Relaxed structures: P-6m2 WN(10-10) on Fm-3m HgF2(111)

5 cells of WN(10-10) on 3 of HgF2(111), with [1-21-3] along [10-1]; the film is strained by +0.6% and −3.5% in the plane and +1.7% along its normal. The learned potential PET-MAD placed the film on the substrate, for up to three pairs of terminations. DFT then relaxed up to 6 Å on each side of the interface, with the rest of the substrate held and the rest of the film rigid, and the same atoms of each slab alone.

The interface (42 F, 21 Hg, 25 N and 25 W atoms), relaxed in r2SCAN+rVV10:
113
Lattice="3.9174 0 0 -1.9587 10.1776 0 0 0 48" pbc="T T F"
F -0.002 2.269 7.298
F 1.957 5.662 7.298
F -0.002 9.054 7.298
Hg 3.915 0.006 8.056
Hg 1.956 3.399 8.056
Hg -0.002 6.792 8.056
F 1.956 1.136 8.857
F -0.003 4.528 8.857
F 1.956 7.921 8.857
F 3.914 0 10.496
F 1.955 3.393 10.496
F -0.004 6.785 10.496
Hg 1.958 1.13 11.266
Hg 0 4.522 11.266
Hg 1.958 7.915 11.266
F 0 2.262 12.069
F 1.959 5.654 12.069
F 0 9.047 12.069
F 1.959 1.131 13.668
F 0 4.523 13.668
F 1.959 7.916 13.668
Hg 0 2.262 14.468
Hg 1.959 5.654 14.468
Hg 0 9.047 14.468
F 0 0 15.268
F 1.959 3.393 15.268
F 0 6.785 15.268
F 0 2.262 16.867
F 1.959 5.654 16.867
F 0 9.047 16.867
Hg 0 0 17.667
Hg 1.959 3.393 17.667
Hg 0 6.785 17.667
F 1.959 1.131 18.466
F 0 4.523 18.466
F 1.959 7.916 18.466
F 0 0 20.066
F 1.959 3.393 20.066
F 0 6.785 20.066
Hg 1.959 1.131 20.865
Hg 0 4.523 20.865
Hg 1.959 7.916 20.865
F 0 2.262 21.665
F 1.959 5.654 21.665
F 0 9.047 21.665
F 1.956 1.133 23.264
F -0.001 4.615 23.329
F 1.958 7.803 23.355
Hg 0 2.305 23.953
Hg 0.001 8.985 24.013
Hg 1.954 5.64 24.172
F 1.962 10.138 24.71
F 1.961 3.402 24.875
F -0.017 6.783 25.238
F 0.01 2.246 26.36
F 0.004 9.191 26.464
F 1.943 5.457 26.757
Hg 0.004 0.092 26.979
Hg 1.965 3.308 27.232
Hg -0.013 6.867 27.503
F 1.959 1.001 28.45
F -0.01 3.008 28.751
F 1.944 9.035 28.84
N 1.944 6.959 30.148
N 1.957 3.071 30.233
W -0.013 7.057 30.167
N -0.012 9.084 30.248
N -0.016 0.93 30.291
N 0.014 5.027 30.286
W 1.931 0.989 30.432
W 0.017 3.008 30.807
W 1.955 9.03 30.92
W 1.944 5.031 31.03
N 1.007 1.94 32.556
N 3.004 3.921 32.594
N -1.023 8.092 32.624
N 1.053 9.985 32.63
N 1.058 5.942 32.689
W 2.984 1.888 33.372
W 1.042 3.92 33.418
W 0.99 8.012 33.427
W -0.947 10.048 33.418
W -0.932 5.972 33.451
N 0.034 0.881 35.051
N 1.992 2.917 35.051
N 0.034 4.952 35.051
N 1.992 6.988 35.051
N 0.034 9.023 35.051
W 1.994 0.885 35.9
W 0.035 2.92 35.9
W 1.994 4.956 35.9
W 0.035 6.992 35.9
W 1.994 9.027 35.9
N 1.013 1.9 37.545
N 2.972 3.935 37.545
N 1.013 5.971 37.545
N -0.946 8.006 37.545
N 1.013 10.042 37.545
W 2.971 1.902 38.41
W 1.013 3.937 38.41
W -0.946 5.973 38.41
W 1.013 8.008 38.41
W -0.946 10.044 38.41
N 0.031 0.882 40.071
N 1.99 2.918 40.071
N 0.031 4.954 40.071
N 1.99 6.989 40.071
N 0.031 9.025 40.071
W 1.99 0.885 40.812
W 0.031 2.92 40.812
W 1.99 4.956 40.812
W 0.031 6.991 40.812
W 1.99 9.027 40.812

The strained slab of P-6m2 WN(10-10) alone (25 N and 25 W atoms), relaxed in r2SCAN+rVV10:
50
Lattice="3.9174 0 0 -1.9587 10.1776 0 0 0 24" pbc="T T F"
N 0.006 0.886 6.675
N 1.965 2.921 6.675
N 0.006 4.957 6.675
N 1.965 6.992 6.675
N 0.006 9.028 6.675
W 1.965 0.886 7.401
W 0.006 2.921 7.401
W 1.965 4.957 7.401
W 0.006 6.992 7.401
W 1.965 9.028 7.401
N 0.985 1.903 9.076
N 2.944 3.938 9.076
N 0.985 5.974 9.076
N -0.973 8.009 9.076
N 0.985 10.045 9.076
W 2.944 1.902 9.874
W 0.986 3.938 9.874
W -0.973 5.973 9.874
W 0.985 8.009 9.874
W -0.973 10.044 9.874
N 0.005 0.884 11.532
N 1.964 2.919 11.532
N 0.005 4.955 11.532
N 1.964 6.991 11.532
N 0.005 9.026 11.532
W 1.965 0.888 12.381
W 0.006 2.923 12.381
W 1.965 4.959 12.381
W 0.006 6.994 12.381
W 1.965 9.03 12.381
N 0.984 1.902 14.026
N 2.943 3.938 14.026
N 0.984 5.973 14.026
N -0.974 8.009 14.026
N 0.985 10.044 14.026
W 2.943 1.904 14.891
W 0.984 3.94 14.891
W -0.975 5.975 14.891
W 0.984 8.011 14.891
W -0.975 10.046 14.891
N 0.002 0.885 16.551
N 1.961 2.921 16.551
N 0.002 4.956 16.551
N 1.961 6.992 16.551
N 0.002 9.027 16.551
W 1.961 0.887 17.293
W 0.002 2.923 17.293
W 1.961 4.958 17.293
W 0.002 6.994 17.293
W 1.961 9.029 17.293
